Relaxed surfaces of BiZnAsO6 (P-31c)

Miller indices refer to the conventional cell with roughly a = 5.0 Å, c = 9.0 Å. A slab's termination, or an adsorbate's site, needn't be the most stable one. Unless it was free, the lattice is the bulk crystal's, which may come from another functional.

A (10-12) slab (8 As, 8 Bi, 48 O and 8 Zn atoms), relaxed in r2SCAN with the first 28 atoms held:
72
Lattice="5.0507 0 0 0 12.4957 0 0 0 26.746" pbc="T T F"
Bi 2.525 3.309 11.279
Bi 0 9.557 11.279
O 3.533 1.415 11.508
O 0.786 7.573 11.6
As 0 5.923 11.8
Zn 2.525 12.171 11.8
O 4.319 4.25 12.023
O 1.794 10.319 12.206
O 0.786 0.528 12.413
O 3.533 6.686 12.504
O 4.043 9.366 13.178
O 1.739 3.028 13.269
O 0.731 5.733 13.477
O 3.257 11.802 13.659
Zn 0 3.881 13.882
As 2.525 10.129 13.882
O 1.739 8.479 14.083
O 4.043 2.141 14.174
Bi 0 0.247 14.403
Bi 2.525 6.495 14.403
O 1.008 10.848 14.632
O 3.312 4.511 14.723
As 2.525 2.861 14.923
Zn 0 9.108 14.923
O 1.794 1.188 15.146
O 4.319 7.257 15.329
O 3.312 9.961 15.536
O 1.008 3.624 15.628
O 0.642 11.446 6.82
O 3.207 2.569 6.953
O 3.003 5.399 7.18
Zn 4.812 10.086 7.602
As 2.498 3.886 7.674
O 0.811 3.925 7.764
O 3.916 8.362 7.792
Bi 1.93 12.489 8.004
Bi 4.861 6.378 8.11
O 2.976 10.548 8.203
Zn 4.761 2.547 8.508
O 1.814 7.395 8.796
As 2.515 8.978 8.836
O 4.501 0.759 9.026
O 3.219 3.66 9.275
O 0.899 9.693 9.323
O 4.236 6.126 10.14
O 1.5 12.296 10.125
O 0.828 2.339 10.393
O 3.252 8.815 10.397
As 0.031 0.658 10.72
Zn 2.499 6.909 10.762
O 4.223 11.498 10.933
O 1.466 5.195 10.962
O 4.236 12.486 16.34
O 1.608 6.326 16.4
O 3.219 2.714 16.613
O 0.795 8.747 16.687
As 0.064 7.157 16.934
Zn 2.531 0.87 17.16
Bi 0.014 3.346 17.535
O 4.522 5.613 17.564
Bi 2.583 9.709 17.568
O 1.514 11.602 17.677
O 3.735 7.866 17.866
O 0.847 1.352 17.967
As 4.923 12.276 17.959
Zn 2.715 6.178 18.094
O 4.354 10.618 18.307
O 3.695 0.59 18.81
O 2.158 4.416 18.872
O 1.208 7.313 18.883
O 3.166 3.724 19.297
O 1.597 8.508 19.319

A (11-24) slab (14 As, 14 Bi, 84 O and 14 Zn atoms), relaxed in r2SCAN with the first 50 atoms held:
126
Lattice="8.748 0 0 0 13.4778 0 0 0 26.1991" pbc="T T F"
O 1.49 2.919 10.757
O 7.258 9.658 10.757
Zn 2.916 1.477 10.868
As 5.832 1.477 10.868
Bi 4.374 4.846 10.868
As 2.916 8.216 10.868
Zn 5.832 8.216 10.868
Bi 4.374 11.585 10.868
O 1.49 0.034 10.978
O 7.258 6.773 10.978
O 7.131 0.2 11.125
O 1.618 6.939 11.125
O 4.502 0.241 11.161
O 4.246 6.98 11.161
O 0.128 4.605 12.246
O 8.62 11.344 12.246
O 2.756 4.646 12.282
O 5.992 11.385 12.282
O 5.864 4.812 12.428
O 2.884 11.551 12.428
Bi 0 0 12.539
As 1.458 3.369 12.539
Zn 7.29 3.369 12.539
Bi 0 6.739 12.539
Zn 1.458 10.108 12.539
As 7.29 10.108 12.539
O 5.864 1.927 12.65
O 2.884 8.666 12.65
O 0.128 2.134 12.833
O 2.756 2.093 12.797
O 5.992 8.832 12.797
O 8.62 8.873 12.833
O 4.502 6.498 13.917
O 4.246 13.237 13.917
O 7.131 6.539 13.954
O 1.618 13.278 13.954
O 1.49 6.705 14.1
O 7.258 13.444 14.1
Bi 4.374 1.893 14.211
Zn 2.916 5.262 14.211
As 5.832 5.262 14.211
Bi 4.374 8.632 14.211
As 2.916 12.001 14.211
Zn 5.832 12.001 14.211
O 1.49 3.82 14.322
O 7.258 10.558 14.322
O 4.502 4.027 14.505
O 7.131 3.986 14.469
O 1.618 10.725 14.469
O 4.246 10.766 14.505
O 3.198 5.662 6.825
O 5.55 12.401 6.825
O 4.375 3.277 7.445
O 6.729 6.011 7.391
O 4.373 10.016 7.445
O 2.019 12.75 7.391
O 1.591 3.356 7.545
O 7.157 10.095 7.545
Bi 4.322 0.845 7.552
O 7.476 2.872 7.575
Zn 6.149 4.179 7.617
Bi 4.426 7.584 7.552
O 1.272 9.611 7.575
Zn 2.599 10.917 7.617
As 2.994 4.258 7.704
As 5.754 10.997 7.704
O 0.199 0.829 8.749
O 8.549 7.568 8.749
O 2.783 1.016 8.996
O 5.965 7.755 8.996
O 5.851 0.945 9.064
Bi 8.737 2.957 9.127
As 7.196 6.401 9.075
O 2.897 7.684 9.064
Bi 0.011 9.696 9.127
As 1.552 13.14 9.075
O 8.575 5.152 9.226
Zn 1.375 6.38 9.231
O 0.173 11.891 9.226
Zn 7.373 13.119 9.231
O 2.879 4.867 9.322
O 5.869 11.606 9.322
O 5.82 5.122 9.411
O 2.928 11.861 9.411
O 4.507 2.712 10.498
O 4.241 9.451 10.498
O 7.117 2.753 10.592
O 1.631 9.492 10.592
O 5.912 1.713 15.637
O 2.836 8.452 15.637
O 8.605 1.603 15.662
O 2.932 1.789 15.743
O 0.143 8.342 15.662
O 5.816 8.528 15.743
Bi 0.07 3.762 15.895
Bi 8.678 10.5 15.895
Zn 1.39 0.327 16.004
As 7.236 0.416 15.951
O 5.882 5.654 16.009
Zn 7.358 7.066 16.004
As 1.512 7.154 15.951
O 2.866 12.393 16.009
O 2.809 5.855 16.078
O 5.939 12.594 16.078
O 0.197 5.911 16.301
O 8.551 12.65 16.301
As 2.852 2.238 17.44
O 1.708 3.573 17.368
As 5.896 8.977 17.44
O 7.04 10.312 17.368
Bi 4.365 5.696 17.505
Bi 4.383 12.435 17.505
Zn 5.739 2.205 17.626
Zn 3.009 8.944 17.626
O 7.035 0.846 17.66
O 4.21 3.397 17.692
O 1.713 7.585 17.66
O 4.538 10.136 17.692
O 1.754 1.022 17.914
O 7.236 3.668 17.864
O 6.994 7.761 17.914
O 1.512 10.407 17.864
O 4.194 1.107 18.079
O 4.555 7.846 18.079
O 6.851 4.725 18.463
O 1.897 11.464 18.463

A (0001) slab (8 As, 8 Bi, 48 O and 8 Zn atoms), relaxed in r2SCAN:
72
Lattice="5.0507 0 0 0 8.748 0 0 0 32.3053" pbc="T T F"
As 2.574 7.355 7.278
O 0.547 1.99 7.784
O 4.919 3.122 7.764
O 0.729 4.239 7.9
O 3.219 5.896 7.984
O 0.967 7.459 8.024
O 3.423 8.68 7.974
Zn 5.028 5.924 8.769
Bi 0.001 0.275 9.413
Bi 2.564 4.035 9.508
O 4.374 7.072 10.428
O 1.539 5.755 10.482
O 1.879 0.08 10.592
O 3.884 1.737 10.576
O 4.429 4.519 10.588
O 1.505 2.591 10.703
Zn 2.589 7.223 11.496
As 2.461 1.405 11.686
As 0.059 5.807 11.664
Zn 4.987 2.898 11.88
O 3.349 0.086 12.596
O 3.548 5.857 12.632
O 0.829 7.121 12.617
O 0.97 1.359 12.748
O 3.206 2.776 12.723
O 0.775 4.511 12.722
Bi 2.536 4.409 13.94
Bi 5.044 8.65 13.929
O 4.282 1.589 15.085
O 1.517 2.888 15.104
O 4.322 4.233 15.127
O 1.712 5.973 15.137
O 4.039 7.18 15.123
O 1.82 8.567 15.083
Zn 2.53 1.426 16.069
As 0.009 2.884 16.13
Zn 5.046 5.8 16.237
As 2.517 7.259 16.175
O 0.813 1.599 17.168
O 3.537 2.806 17.182
O 0.705 4.193 17.222
O 3.294 5.963 17.22
O 1.009 7.262 17.202
O 3.254 8.607 17.178
Bi 5.04 0.035 18.366
Bi 2.532 4.276 18.376
O 1.751 0.137 19.583
O 1.555 5.733 19.557
O 4.37 7.15 19.582
O 4.028 1.483 19.673
O 1.697 2.747 19.688
O 4.227 4.46 19.71
Zn 2.589 7.272 20.425
As 2.466 1.433 20.641
As 0.065 5.779 20.619
Zn 4.987 2.849 20.809
O 1.021 6.965 21.602
O 3.147 0.145 21.718
O 0.647 4.454 21.713
O 3.692 6.111 21.729
O 0.986 1.381 21.823
O 3.202 2.698 21.877
Bi 5.012 8.409 22.797
Bi 2.524 4.649 22.892
Zn 2.548 1.55 23.536
O 4.357 1.522 24.321
O 1.558 3.085 24.281
O 4.153 4.306 24.332
O 1.796 8.613 24.405
O 1.978 6.364 24.522
O 2.657 7.496 24.542
As 5.002 2.981 25.027

A (2-1-14) slab (14 As, 14 Bi, 84 O and 14 Zn atoms), relaxed in r2SCAN with the first 48 atoms held:
126
Lattice="8.748 0 0 0 13.4778 0 0 0 26.1266" pbc="T T F"
Bi 0 2.122 10.947
As 1.458 5.491 10.947
Zn 7.29 5.491 10.947
Bi 0 8.861 10.947
Zn 1.458 12.23 10.947
As 7.29 12.23 10.947
O 1.49 3.666 11.174
O 7.258 10.405 11.174
O 7.131 3.5 11.32
O 1.618 10.239 11.32
O 4.502 3.459 11.356
O 4.246 10.198 11.356
O 0.128 5.63 12.209
O 2.756 5.589 12.246
O 5.992 12.328 12.246
O 8.62 12.369 12.209
O 5.864 5.423 12.392
O 2.884 12.162 12.392
Bi 4.374 0.229 12.619
Zn 2.916 3.598 12.619
As 5.832 3.598 12.619
Bi 4.374 6.968 12.619
As 2.916 10.337 12.619
Zn 5.832 10.337 12.619
O 5.864 1.774 12.845
O 2.884 8.513 12.845
O 0.128 1.567 13.028
O 2.756 1.608 12.992
O 5.992 8.347 12.992
O 8.62 8.306 13.028
O 4.502 3.737 13.881
O 7.131 3.696 13.917
O 1.618 10.435 13.917
O 4.246 10.476 13.881
O 1.49 3.53 14.064
O 7.258 10.269 14.064
As 1.458 1.706 14.291
Zn 7.29 1.706 14.291
Bi 0 5.075 14.291
Zn 1.458 8.445 14.291
As 7.29 8.445 14.291
Bi 0 11.814 14.291
O 7.258 6.62 14.517
O 1.49 13.359 14.517
O 4.246 6.413 14.7
O 1.618 6.454 14.664
O 4.502 13.152 14.7
O 7.131 13.193 14.664
O 7.513 3.601 6.634
O 1.235 10.34 6.634
O 1.635 4.434 7.001
O 7.113 11.173 7.001
O 7.285 0.766 7.45
Bi 0.038 5.618 7.533
O 1.463 7.505 7.45
Bi 8.71 12.357 7.533
Zn 1.674 2.732 7.639
Zn 7.074 9.471 7.639
O 1.707 0.818 7.81
As 7.332 2.429 7.772
O 7.041 7.556 7.81
As 1.416 9.167 7.772
O 4.256 0.196 8.072
O 4.492 6.935 8.072
O 5.911 2.557 8.715
O 2.837 9.296 8.715
O 3.113 2.494 8.888
O 8.653 2.712 8.861
O 5.635 9.233 8.888
O 0.095 9.451 8.861
As 2.926 0.603 9.113
As 5.822 7.342 9.113
Zn 5.782 0.555 9.174
Zn 2.966 7.294 9.174
O 6.16 5.482 9.325
O 2.588 12.221 9.325
Bi 4.437 4.124 9.37
Bi 4.311 10.863 9.37
O 2.659 5.361 9.585
O 6.089 12.1 9.585
O 0.137 5.362 9.693
O 8.611 12.101 9.693
O 4.209 0.587 10.523
O 1.625 0.78 10.46
O 4.539 7.326 10.523
O 7.123 7.519 10.46
O 7.24 0.6 10.609
O 1.508 7.339 10.609
O 0.108 1.813 15.548
O 8.64 8.552 15.548
O 2.686 1.813 15.647
O 6.062 8.552 15.647
O 5.953 1.681 15.699
O 2.795 8.419 15.699
Bi 4.428 3.187 15.932
Bi 4.32 9.925 15.932
As 2.962 6.62 15.995
As 5.786 13.359 15.995
Zn 5.861 6.57 16.146
Zn 2.887 13.309 16.146
O 8.704 4.452 16.283
O 2.939 4.8 16.328
O 0.044 11.191 16.283
O 5.809 11.539 16.328
O 5.945 4.604 16.477
O 2.803 11.343 16.477
O 4.519 0.172 17.163
O 4.229 6.911 17.163
O 1.635 6.699 17.325
O 7.113 13.438 17.325
Bi 8.635 1.406 17.631
As 7.491 4.526 17.574
Bi 0.113 8.145 17.631
As 1.257 11.265 17.574
Zn 1.578 4.731 17.663
O 7.226 6.241 17.72
Zn 7.17 11.47 17.663
O 1.522 12.98 17.72
O 6.989 2.908 17.956
O 1.759 9.647 17.956
O 3.793 2.76 18.169
O 4.955 9.499 18.169
O 2.552 2.926 18.369
O 6.196 9.665 18.369
O 0.093 4.37 18.734
O 8.655 11.109 18.734
